Relaxed surfaces of CaHf4N5 (I4/m)

Miller indices refer to the conventional cell with roughly a = 7.3 Å, c = 4.6 Å. A slab's termination, or an adsorbate's site, needn't be the most stable one. Unless it was free, the lattice is the bulk crystal's, which may come from another functional.

A (001) slab (5 Ca, 20 Hf and 25 N atoms), relaxed in r2SCAN:
50
Lattice="7.2255 0 0 0 7.2255 0 0 0 24.1641" pbc="T T F"
Ca 0 0 7.23
N 3.613 3.613 7.431
N 4.944 0.744 7.54
N 0.744 2.281 7.54
N 6.481 4.944 7.54
N 2.281 6.481 7.54
Hf 2.898 1.448 7.673
Hf 5.777 2.898 7.673
Hf 1.448 4.328 7.673
Hf 4.328 5.777 7.673
N 0 0 9.719
Hf 5.12 0.714 9.813
N 2.886 1.375 9.786
Hf 0.714 2.106 9.813
N 5.85 2.886 9.786
Ca 3.613 3.613 9.822
N 1.375 4.34 9.786
Hf 6.511 5.12 9.813
N 4.34 5.85 9.786
Hf 2.106 6.511 9.813
Ca 0 0 12.082
N 4.968 0.746 12.082
Hf 2.833 1.434 12.082
N 0.746 2.257 12.082
Hf 5.791 2.833 12.082
N 3.613 3.613 12.082
Hf 1.434 4.393 12.082
N 6.48 4.968 12.082
Hf 4.393 5.791 12.082
N 2.257 6.48 12.082
Ca 3.613 3.613 14.342
N 0 0 14.446
Hf 5.12 0.714 14.352
N 2.886 1.375 14.378
Hf 0.714 2.106 14.352
N 5.85 2.886 14.378
N 1.375 4.34 14.378
Hf 6.511 5.12 14.352
N 4.34 5.85 14.378
Hf 2.106 6.511 14.352
Hf 2.898 1.448 16.491
Hf 5.777 2.898 16.491
Hf 1.448 4.328 16.491
Hf 4.328 5.777 16.491
N 4.944 0.744 16.624
N 0.744 2.281 16.624
N 6.481 4.944 16.624
N 2.281 6.481 16.624
N 3.613 3.613 16.733
Ca 0 0 16.934

A (310) slab (5 Ca, 20 Hf and 25 N atoms), relaxed in r2SCAN:
50
Lattice="4.572 0 0 2.286 11.4245 0 0 0 24.3142" pbc="T T F"
Ca 2.286 4.569 7.259
N 4.572 0.016 7.523
N 2.286 2.172 7.57
N 2.285 6.983 7.606
N 4.572 9.132 7.582
Hf 4.572 2.222 7.723
N 4.572 4.611 7.655
Hf 4.573 6.915 7.693
Hf 2.286 9.181 7.766
Hf 4.572 11.407 7.758
Hf 2.286 2.346 9.847
N 4.572 2.365 9.844
Hf 4.572 4.6 9.818
N 4.572 6.867 9.77
N 2.286 0.017 9.863
Ca 4.572 0.011 9.937
N 2.286 4.56 9.905
Hf 2.286 6.799 9.91
N 2.286 9.077 9.878
Hf 4.572 9.155 9.91
N 2.286 2.307 12.074
Hf 4.572 2.274 12.136
N 4.572 4.494 12.109
Hf 2.287 9.145 12.12
Hf 2.286 0.011 12.178
Hf 2.285 4.565 12.194
N 2.286 6.855 12.157
Ca 4.572 6.855 12.157
N 4.572 9.215 12.205
N 2.286 11.403 12.241
Ca 2.286 2.274 14.377
N 2.286 4.632 14.436
Hf 4.572 4.554 14.404
Hf 2.286 6.911 14.405
N 2.286 9.15 14.409
N 4.572 2.268 14.451
N 4.572 6.843 14.544
Hf 4.572 9.109 14.496
N 4.572 11.344 14.47
Hf 2.286 11.364 14.467
Hf 2.286 4.528 16.549
Hf 2.286 0.063 16.591
Hf 4.572 2.302 16.557
Hf 4.571 6.794 16.621
N 4.572 0.113 16.745
N 4.572 4.578 16.733
N 2.287 6.726 16.708
N 4.572 9.098 16.659
N 2.286 2.269 16.792
Ca 2.286 9.14 17.055
